Relaxed structures from a DFT study of interstitial H in amorphous In-Ga oxide (In:Ga = 1:1)

They can include metastable forms and reference structures, such as a clean host or a free molecule. Learned potentials proposed many of the starting structures, and made any amorphous part.

A periodic cell (Ga36HIn36O108, charge -1), relaxed in r2SCAN:
181
Lattice="13.2648 0 0 0 13.2648 0 0 0 13.2648" pbc="T T T"
In 3.846 0.238 0.059
Ga 6.949 3.186 0.373
In 3.301 3.346 0.391
O 8.042 4.691 0.375
O 1.203 3.708 0.464
O 7.698 11.922 0.639
O 8.092 1.826 0.814
Ga 7.018 6.156 0.799
In 7.528 9.697 0.786
In 12.679 2.55 0.948
O 8.083 7.66 0.941
O 11.875 8.26 0.89
O 9.599 9.818 0.931
O 5.321 3.212 1.167
In 4.193 10.025 1.318
O 4.543 12.05 1.34
O 10.586 2.707 1.436
O 3.339 5.211 1.432
Ga 10.453 11.426 1.4
O 2.855 1.443 1.452
O 4.086 8.006 1.547
In 0.601 8.458 1.495
O 1.914 10.177 1.599
In 0.835 12.147 1.558
O 10.328 5.519 1.699
O 13.131 0.728 1.933
In 10.076 7.765 1.926
Ga 6.323 12.191 1.857
O 12.163 11.38 2.287
O 9.925 12.966 2.266
In 1.46 4.8 2.494
O 6.361 5.848 2.523
O 0.719 6.703 2.52
O 6.6 10.469 2.532
O 6.478 0.481 2.761
In 8.44 1.15 2.777
O 13.01 3.625 2.752
Ga 10.301 3.959 2.808
In 4.863 4.255 2.946
Ga 2.493 1.659 3.225
In 11.627 0.275 3.316
O 2.886 3.441 3.332
O 10.51 9.514 3.334
O 1.643 12.2 3.512
In 4.278 7.598 3.573
O 0.231 9.196 3.62
O 4.196 9.877 3.561
O 8.938 2.97 3.706
O 9.031 7.395 3.787
In 2.162 10.157 3.843
Ga 7.28 6.694 3.882
Ga 12.092 10.342 3.912
O 5.893 3.013 4.382
O 4.261 5.652 4.391
O 6.165 8.029 4.394
O 3.572 0.851 4.466
O 10.977 4.472 4.453
In 0.409 7.154 4.545
In 5.6 0.925 4.625
O 1.045 1.595 4.624
O 2.467 7.945 4.621
In 6.08 10.199 4.582
O 11.339 1.798 4.657
In 12.823 3.375 4.793
O 1.183 5.174 4.812
O 12.409 12.123 4.831
O 8.774 0.543 4.855
Ga 9.666 9.097 4.888
Ga 0.802 12.987 4.936
O 7.79 5.418 5.113
O 6.173 12.275 5.215
In 9.915 6.023 5.296
O 11.762 7.08 5.264
Ga 9.577 2.169 5.375
O 8.226 10.176 5.396
Ga 2.9 5.274 5.568
Ga 6.826 3.958 5.652
O 11.429 9.839 5.712
O 2.022 10.169 5.889
In 8.095 12.241 6.064
In 2.662 1.591 6.248
O 9.55 7.988 6.422
O 7.914 2.704 6.467
Ga 2.491 8.383 6.493
O 2.722 3.712 6.599
O 1.667 12.998 6.56
O 5.889 9.592 6.656
O 3.332 6.639 6.849
O 4.676 1.574 6.887
O 12.885 3.836 6.925
O 0.772 7.74 6.896
O 5.629 4.485 7.047
In 11.693 11.436 6.961
In 11.666 8.073 7.082
O 10.309 2.351 7.229
O 10.008 5.204 7.221
In 7.739 8.78 7.232
O 12.12 0.158 7.291
Ga 2.204 11.312 7.277
O 9.774 12.312 7.314
O 3.973 11.758 7.591
Ga 11.207 3.91 7.747
O 7.339 6.766 7.736
Ga 1.263 3.75 7.793
In 5.245 6.476 7.792
O 7 12.341 7.94
Ga 4.953 3.079 7.994
Ga 4.824 10.144 7.992
O 3.089 9.345 8.054
O 0.523 11.245 8.136
In 5.229 0.021 8.221
Ga 10.516 0.692 8.164
O 1.51 1.969 8.228
Ga 8.084 2.411 8.309
Ga 8.687 5.737 8.425
Ga 0.867 6.79 8.498
H 5.214 8.124 8.514
O 11.482 9.698 8.527
O 12.31 6.76 8.585
In 0.25 0.202 8.731
O 8.365 10.063 8.702
O 6.318 2.143 8.916
O 1.742 5.196 8.877
O 8.836 0.876 9.02
O 8.394 4.035 9.223
Ga 8.33 12.131 9.213
O 3.797 3.358 9.435
O 9.61 6.979 9.445
O 11.402 4.165 9.545
Ga 9.941 9.898 9.593
O 11.647 1.004 9.739
In 0.025 9.986 9.749
O 4.9 5.813 9.792
O 1.429 7.962 9.83
O 5.007 10.266 9.848
O 4.22 0.596 9.874
O 10.016 11.723 9.954
Ga 3.276 5.029 10.086
O 1.602 0.051 10.22
In 3.267 9.069 10.197
In 2.458 1.89 10.267
In 11.391 6.142 10.339
O 12.797 11.769 10.823
In 5.497 1.794 10.933
O 0.724 2.992 10.917
O 1.835 10.364 10.895
O 7.335 11.675 10.863
In 11.835 2.743 10.976
O 7.557 5.922 10.97
O 7.013 8.337 10.991
Ga 8.108 4.183 11.1
Ga 8.726 7.408 11.074
Ga 6.338 10.081 11.116
O 0.035 5.952 11.234
Ga 5.81 6.837 11.16
O 12.495 8.7 11.227
O 9.65 9.068 11.21
Ga 1.269 12.016 11.44
In 11.041 12.856 11.401
Ga 0.683 7.615 11.546
O 4.138 7.77 11.468
O 6.739 3.163 11.767
O 2.683 5.01 11.822
O 9.129 0.441 12.029
O 9.641 3.462 11.953
O 10.145 6.383 12.049
O 3.621 2.013 12.084
Ga 0.757 4.466 12.069
Ga 7.531 12.847 12.338
O 5.865 0.404 12.469
O 11.546 1.377 12.588
In 11.12 9.44 12.618
O 12.065 4.129 12.706
O 5.604 6.166 12.899
O 5.784 9.98 12.915
O 11.235 11.498 12.994
Ga 9.714 1.878 13.117
O 1.631 7.729 13.057
O 1.913 12.536 13.054
Ga 10.301 4.89 13.188
In 3.545 6.724 13.233

A periodic cell (Ga36HIn36O108, charge -1), relaxed in HSE06:
181
Lattice="13.2648 0 0 0 13.2648 0 0 0 13.2648" pbc="T T T"
In 3.835 0.236 0.064
Ga 6.944 3.19 0.38
In 3.291 3.33 0.418
O 1.2 3.701 0.442
O 8.009 4.701 0.369
O 7.685 11.922 0.644
O 8.104 1.849 0.835
Ga 7.009 6.167 0.808
In 7.525 9.7 0.818
In 12.687 2.553 0.947
O 11.854 8.263 0.901
O 9.592 9.828 0.942
O 8.075 7.671 0.98
O 5.317 3.22 1.175
In 4.179 10.019 1.338
O 4.54 12.035 1.318
O 10.606 2.709 1.434
O 3.323 5.21 1.401
Ga 10.461 11.433 1.386
O 2.861 1.434 1.461
In 0.585 8.45 1.5
O 4.07 8.009 1.561
O 1.903 10.158 1.614
In 0.839 12.131 1.57
O 10.309 5.513 1.675
O 13.115 0.707 1.906
In 10.064 7.764 1.937
Ga 6.31 12.186 1.852
O 12.166 11.359 2.268
O 9.936 12.961 2.275
In 1.473 4.817 2.488
O 6.369 5.842 2.534
O 0.707 6.705 2.528
O 6.595 10.478 2.545
O 13.074 3.597 2.748
O 6.485 0.469 2.761
In 8.442 1.129 2.777
Ga 10.265 3.958 2.788
In 4.88 4.254 2.95
Ga 2.498 1.68 3.23
In 11.634 0.283 3.302
O 2.904 3.454 3.293
O 10.519 9.487 3.347
O 1.648 12.173 3.51
In 4.276 7.602 3.578
O 0.234 9.195 3.633
O 4.193 9.877 3.569
O 8.944 2.945 3.705
O 9.036 7.381 3.8
Ga 7.281 6.687 3.896
In 2.161 10.139 3.861
Ga 12.091 10.34 3.902
O 5.896 3.003 4.394
O 10.988 4.499 4.397
O 4.249 5.652 4.363
O 6.161 8.027 4.388
O 3.58 0.881 4.469
In 0.413 7.151 4.548
In 5.599 0.917 4.607
O 1.054 1.59 4.605
O 11.339 1.8 4.636
O 2.469 7.942 4.628
In 6.081 10.199 4.587
In 12.808 3.377 4.769
O 1.195 5.185 4.799
O 12.413 12.138 4.806
O 8.762 0.529 4.856
Ga 9.665 9.102 4.896
Ga 0.813 12.989 4.915
O 7.8 5.4 5.108
O 6.175 12.281 5.213
In 9.934 6.024 5.292
O 11.779 7.078 5.292
Ga 9.574 2.14 5.373
O 8.231 10.183 5.391
Ga 2.905 5.273 5.558
Ga 6.836 3.945 5.662
O 11.438 9.855 5.714
O 2.073 10.153 5.908
In 8.086 12.236 6.073
In 2.659 1.589 6.251
O 9.56 8 6.427
O 7.925 2.701 6.485
Ga 2.504 8.36 6.507
O 1.689 12.994 6.524
O 2.703 3.703 6.575
O 5.922 9.628 6.66
O 3.369 6.623 6.829
O 4.654 1.56 6.919
O 12.882 3.829 6.895
O 0.786 7.729 6.908
In 11.685 11.445 6.951
O 5.633 4.466 7.055
In 11.671 8.093 7.083
O 10.331 2.326 7.203
O 10.012 5.178 7.2
In 7.74 8.769 7.242
O 12.132 0.132 7.329
Ga 2.205 11.33 7.265
O 9.778 12.322 7.295
O 3.967 11.724 7.638
Ga 11.209 3.884 7.725
O 7.354 6.747 7.703
Ga 1.255 3.746 7.773
In 5.261 6.463 7.79
O 6.999 12.374 7.948
Ga 4.953 3.065 8.007
Ga 4.825 10.103 8.002
O 3.129 9.27 8.072
O 0.55 11.259 8.15
In 5.206 0.001 8.229
Ga 10.512 0.686 8.164
O 1.496 1.968 8.225
Ga 8.065 2.405 8.327
Ga 8.689 5.709 8.4
Ga 0.851 6.806 8.518
H 5.318 8.125 8.477
O 11.496 9.723 8.527
O 12.298 6.803 8.602
O 8.381 10.067 8.685
In 0.234 0.197 8.783
O 6.311 2.151 8.94
O 1.722 5.203 8.851
O 8.838 0.878 9.018
O 8.395 4.029 9.232
Ga 8.315 12.135 9.224
O 3.78 3.382 9.423
O 9.6 6.937 9.432
O 11.414 4.141 9.523
Ga 9.949 9.917 9.586
O 11.635 1.012 9.744
O 4.866 5.859 9.788
In 0.025 10.024 9.764
O 4.222 0.625 9.869
O 1.42 7.965 9.852
O 5.009 10.236 9.859
O 10.002 11.735 9.957
Ga 3.254 5.051 10.066
O 1.605 0.09 10.246
In 3.252 9.075 10.21
In 2.464 1.916 10.262
In 11.374 6.102 10.312
O 12.807 11.826 10.805
O 0.726 3.008 10.901
O 1.843 10.398 10.874
O 7.326 11.668 10.87
In 5.492 1.788 10.951
In 11.855 2.74 10.972
O 7.537 5.923 10.971
Ga 8.722 7.396 11.044
O 7.018 8.337 10.995
Ga 8.094 4.191 11.112
Ga 6.329 10.072 11.136
O 13.263 5.967 11.243
Ga 5.798 6.855 11.169
O 9.677 9.042 11.179
O 12.532 8.781 11.271
Ga 1.278 12.038 11.444
In 11.026 12.866 11.405
O 4.131 7.797 11.486
Ga 0.659 7.623 11.555
O 6.74 3.147 11.775
O 2.657 5.045 11.793
O 9.119 0.442 12.047
O 9.629 3.478 11.964
O 10.145 6.37 12.019
O 3.618 2.018 12.094
Ga 0.764 4.478 12.055
Ga 7.524 12.839 12.342
O 5.852 0.391 12.466
O 11.536 1.386 12.575
In 11.096 9.429 12.626
O 12.067 4.12 12.693
O 5.596 6.203 12.91
O 5.8 9.969 12.938
O 11.208 11.486 12.969
Ga 9.712 1.894 13.115
O 1.61 7.72 13.067
O 1.914 12.52 13.07
Ga 10.325 4.897 13.168
In 3.534 6.737 13.235

A periodic cell (Ga36HIn36O108, charge -1), relaxed in r2SCAN:
181
Lattice="13.2648 0 0 0 13.2648 0 0 0 13.2648" pbc="T T T"
In 3.802 0.248 0.068
In 3.614 6.804 0.065
Ga 6.954 3.225 0.337
In 3.344 3.432 0.265
O 1.201 3.68 0.416
O 8.092 4.7 0.387
O 7.7 11.955 0.678
O 8.039 1.822 0.77
Ga 7.08 6.17 0.827
O 11.928 8.3 0.847
In 7.561 9.733 0.793
In 12.619 2.512 0.882
O 9.635 9.824 0.872
O 8.1 7.69 0.992
O 5.323 3.28 1.128
O 3.308 5.208 1.446
In 4.279 10.036 1.417
Ga 10.488 11.412 1.365
O 4.514 12.093 1.385
O 2.887 1.559 1.454
O 10.515 2.643 1.454
In 0.637 8.556 1.478
In 0.833 12.157 1.516
O 1.966 10.227 1.645
O 10.345 5.542 1.673
O 4.096 8.021 1.717
O 13.121 0.728 1.901
In 10.104 7.802 1.89
Ga 6.304 12.235 1.862
O 9.932 12.965 2.191
In 1.308 4.807 2.276
O 12.184 11.38 2.271
O 0.81 6.776 2.461
O 6.505 10.474 2.513
O 12.883 3.638 2.639
O 6.449 5.84 2.557
In 8.473 1.18 2.725
O 6.506 0.511 2.781
Ga 10.307 3.982 2.778
In 4.917 4.367 2.876
Ga 2.506 1.698 3.212
In 11.586 0.309 3.27
O 10.527 9.515 3.309
O 2.876 3.531 3.44
O 1.658 12.287 3.474
O 0.24 9.236 3.609
O 8.938 2.994 3.711
O 4.17 9.922 3.708
O 9.085 7.417 3.807
In 4.202 7.695 3.791
Ga 7.325 6.727 3.92
In 2.137 10.255 3.89
Ga 12.093 10.377 3.901
O 5.863 3.089 4.342
O 10.987 4.563 4.402
O 4.151 5.689 4.413
O 6.183 8.055 4.401
O 3.595 0.934 4.463
O 1.046 1.693 4.533
In 0.447 7.151 4.453
In 5.626 0.987 4.625
O 11.337 1.831 4.63
O 0.986 5.079 4.584
In 6.108 10.226 4.616
In 12.773 3.408 4.729
O 8.878 0.492 4.774
O 2.357 8.088 4.831
O 12.408 12.198 4.793
Ga 0.768 13.107 4.847
Ga 9.702 9.15 4.894
Ga 2.733 4.684 4.966
O 7.826 5.455 5.163
O 6.174 12.319 5.232
In 9.99 6.096 5.323
Ga 9.575 2.144 5.356
O 11.943 7.088 5.437
O 8.241 10.208 5.391
Ga 6.894 3.94 5.61
O 11.423 9.915 5.68
O 1.888 10.379 5.949
In 8.112 12.285 6.054
In 2.695 1.645 6.259
O 7.875 2.562 6.386
O 9.608 8.03 6.431
O 2.644 3.74 6.524
O 1.629 13.161 6.466
Ga 2.117 8.657 6.677
O 5.924 9.601 6.7
O 4.693 1.61 6.895
O 12.853 3.816 6.897
In 11.713 11.535 6.917
O 1.945 6.697 6.966
O 5.826 4.396 7.092
H 2.875 6.396 7.115
O 10.242 2.399 7.242
O 9.965 5.221 7.212
In 11.71 8.151 7.201
O 12.092 0.283 7.256
In 7.792 8.832 7.255
Ga 2.122 11.583 7.27
O 9.78 12.346 7.297
In 5.236 6.459 7.553
Ga 11.193 3.954 7.741
O 3.901 11.793 7.65
Ga 1.216 3.802 7.786
O 0.539 8.647 7.777
O 7.301 6.893 7.878
O 6.992 12.344 7.928
Ga 5.053 3.08 8.049
O 3.304 9.099 8.044
Ga 4.8 10.199 7.952
O 0.473 11.504 8.126
In 5.248 0.054 8.215
Ga 10.492 0.718 8.159
O 1.542 2.025 8.229
Ga 8.11 2.412 8.253
Ga 8.655 5.78 8.429
O 12.389 6.6 8.522
O 11.398 9.816 8.506
Ga 0.944 6.808 8.594
In 0.191 0.353 8.748
O 8.327 10.11 8.754
O 6.368 2.065 8.934
O 8.827 0.886 9.022
O 1.704 5.063 9.021
O 8.356 4.046 9.167
Ga 8.289 12.177 9.244
O 9.655 6.986 9.432
O 3.92 3.414 9.491
O 11.36 4.167 9.547
In 0.062 9.968 9.54
Ga 9.922 9.977 9.61
O 11.614 1.018 9.75
O 4.845 6.089 9.773
O 5.111 10.087 9.779
O 4.199 0.605 9.851
O 9.971 11.786 9.978
Ga 3.311 5.121 10.075
O 1.83 7.524 10.06
In 2.473 1.937 10.24
In 3.347 8.968 10.219
O 1.53 0.124 10.252
In 11.434 6.155 10.321
O 1.881 10.359 10.652
O 12.788 11.664 10.811
In 5.492 1.777 10.937
O 0.688 2.952 10.928
O 7.286 11.707 10.876
In 11.787 2.761 10.982
Ga 8.095 4.172 11.035
O 7.582 5.926 10.958
Ga 8.779 7.415 11.069
O 7.094 8.35 11.096
O 12.619 8.656 11.094
Ga 6.361 10.073 11.14
Ga 5.851 6.865 11.216
O 9.734 9.075 11.194
O 13.249 5.951 11.373
Ga 1.274 11.962 11.35
In 11.073 12.842 11.399
Ga 0.769 7.576 11.581
O 6.707 3.199 11.742
O 4.298 7.935 11.684
O 2.738 4.975 11.843
O 9.606 3.443 11.916
O 9.125 0.413 12.033
Ga 0.79 4.444 12.016
O 10.164 6.399 12.039
O 3.611 1.992 12.068
Ga 7.512 12.859 12.363
O 5.839 0.406 12.489
In 11.255 9.455 12.526
O 11.52 1.361 12.575
O 12.008 4.093 12.724
O 5.819 10.05 12.948
O 5.644 6.133 12.954
O 11.318 11.494 12.988
O 1.915 12.481 12.995
Ga 9.679 1.865 13.094
O 1.696 7.784 13.098
Ga 10.262 4.897 13.164

A periodic cell (Ga36HIn36O108, charge -1), relaxed in HSE06:
181
Lattice="13.2648 0 0 0 13.2648 0 0 0 13.2648" pbc="T T T"
In 3.791 0.256 0.073
In 3.614 6.828 0.079
Ga 6.952 3.23 0.346
In 3.337 3.438 0.259
O 1.198 3.69 0.401
O 8.07 4.707 0.405
O 7.687 11.954 0.682
O 8.051 1.841 0.791
Ga 7.077 6.181 0.845
In 7.56 9.735 0.825
In 12.622 2.521 0.878
O 11.909 8.307 0.863
O 9.626 9.839 0.89
O 8.098 7.701 1.029
O 5.316 3.301 1.125
Ga 10.498 11.426 1.347
O 10.53 2.677 1.435
O 3.299 5.212 1.425
In 4.277 10.037 1.445
O 4.512 12.082 1.36
O 2.896 1.568 1.456
In 0.624 8.544 1.481
In 0.835 12.144 1.523
O 1.952 10.208 1.65
O 10.331 5.547 1.658
O 4.079 8.033 1.738
O 13.103 0.71 1.867
In 10.095 7.803 1.909
Ga 6.291 12.231 1.854
O 9.95 12.969 2.199
In 1.317 4.82 2.26
O 12.186 11.361 2.251
O 0.783 6.771 2.465
O 6.489 10.48 2.522
O 12.949 3.608 2.635
O 6.446 5.844 2.573
In 8.472 1.159 2.729
O 6.509 0.498 2.78
Ga 10.264 3.989 2.764
In 4.923 4.367 2.878
Ga 2.508 1.723 3.211
In 11.603 0.32 3.261
O 10.536 9.486 3.325
O 2.885 3.546 3.427
O 1.664 12.262 3.464
O 0.241 9.233 3.614
O 8.942 2.969 3.703
O 4.165 9.92 3.721
O 9.085 7.405 3.825
In 4.2 7.697 3.805
Ga 7.322 6.723 3.939
In 2.132 10.238 3.892
Ga 12.092 10.375 3.889
O 5.87 3.076 4.342
O 10.992 4.584 4.358
O 4.136 5.69 4.39
O 6.177 8.057 4.401
O 3.598 0.96 4.46
O 1.05 1.682 4.511
In 0.448 7.147 4.453
In 5.619 0.976 4.605
O 11.338 1.837 4.612
O 0.987 5.085 4.578
In 6.106 10.224 4.627
In 12.766 3.417 4.707
O 8.86 0.486 4.777
O 2.351 8.081 4.836
O 12.418 12.211 4.766
Ga 0.788 13.101 4.829
Ga 9.707 9.154 4.91
Ga 2.728 4.682 4.956
O 7.833 5.439 5.159
O 6.184 12.322 5.224
In 10.009 6.099 5.322
Ga 9.576 2.126 5.353
O 8.242 10.208 5.391
O 11.957 7.098 5.452
Ga 6.897 3.928 5.615
O 11.429 9.937 5.678
O 1.919 10.373 5.949
In 8.11 12.28 6.06
In 2.693 1.64 6.261
O 7.895 2.57 6.398
O 9.623 8.04 6.44
O 1.657 13.15 6.434
O 2.624 3.724 6.502
Ga 2.117 8.659 6.689
O 5.945 9.621 6.716
O 4.678 1.597 6.914
O 12.855 3.818 6.878
In 11.714 11.543 6.909
O 1.932 6.713 6.978
O 5.827 4.374 7.091
H 2.853 6.404 7.12
O 10.266 2.377 7.218
O 9.974 5.204 7.196
In 11.727 8.168 7.205
O 12.107 0.258 7.292
In 7.798 8.824 7.261
Ga 2.137 11.586 7.26
O 9.789 12.355 7.276
In 5.231 6.449 7.548
Ga 11.197 3.93 7.723
O 3.91 11.782 7.669
Ga 1.212 3.792 7.779
O 0.539 8.662 7.785
O 7.311 6.883 7.855
O 6.995 12.369 7.932
Ga 4.8 10.183 7.965
Ga 5.053 3.067 8.054
O 3.303 9.098 8.056
O 0.502 11.509 8.126
In 5.24 0.048 8.221
Ga 10.493 0.714 8.157
O 1.527 2.015 8.228
Ga 8.097 2.406 8.263
Ga 8.657 5.763 8.402
O 12.384 6.635 8.544
O 11.41 9.832 8.507
Ga 0.94 6.816 8.605
O 8.347 10.113 8.735
In 0.183 0.327 8.797
O 6.365 2.067 8.948
O 8.831 0.886 9.014
O 1.702 5.066 9.003
O 8.358 4.043 9.169
Ga 8.28 12.174 9.251
O 9.648 6.944 9.429
O 3.906 3.415 9.475
O 11.374 4.14 9.529
In 0.067 9.994 9.548
Ga 9.93 9.988 9.607
O 4.213 0.623 9.85
O 11.608 1.022 9.756
O 4.844 6.084 9.793
O 5.105 10.076 9.793
O 9.959 11.792 9.983
Ga 3.31 5.119 10.066
O 1.814 7.54 10.068
In 2.481 1.948 10.231
In 3.333 8.975 10.226
O 1.558 0.139 10.263
In 11.421 6.11 10.305
O 1.883 10.376 10.655
O 12.803 11.731 10.778
O 0.694 2.957 10.918
O 7.283 11.694 10.882
In 5.492 1.773 10.951
In 11.808 2.754 10.979
Ga 8.085 4.175 11.037
O 7.571 5.922 10.981
Ga 8.775 7.399 11.049
O 7.093 8.343 11.085
O 12.653 8.729 11.137
Ga 5.841 6.869 11.226
O 9.751 9.051 11.169
Ga 6.353 10.059 11.156
O 13.233 5.959 11.366
Ga 1.285 11.978 11.354
In 11.061 12.851 11.398
Ga 0.753 7.582 11.586
O 6.713 3.184 11.749
O 4.279 7.941 11.685
O 2.729 4.963 11.825
O 9.594 3.459 11.926
O 9.116 0.414 12.05
Ga 0.798 4.452 11.998
O 10.169 6.385 12.017
O 3.611 1.994 12.07
Ga 7.507 12.849 12.364
O 5.833 0.397 12.487
In 11.229 9.435 12.537
O 11.509 1.37 12.566
O 12.011 4.086 12.705
O 5.641 6.178 12.976
O 5.835 10.028 12.968
O 11.295 11.476 12.956
O 1.914 12.476 13.009
Ga 9.675 1.881 13.089
O 1.676 7.756 13.11
Ga 10.277 4.898 13.154
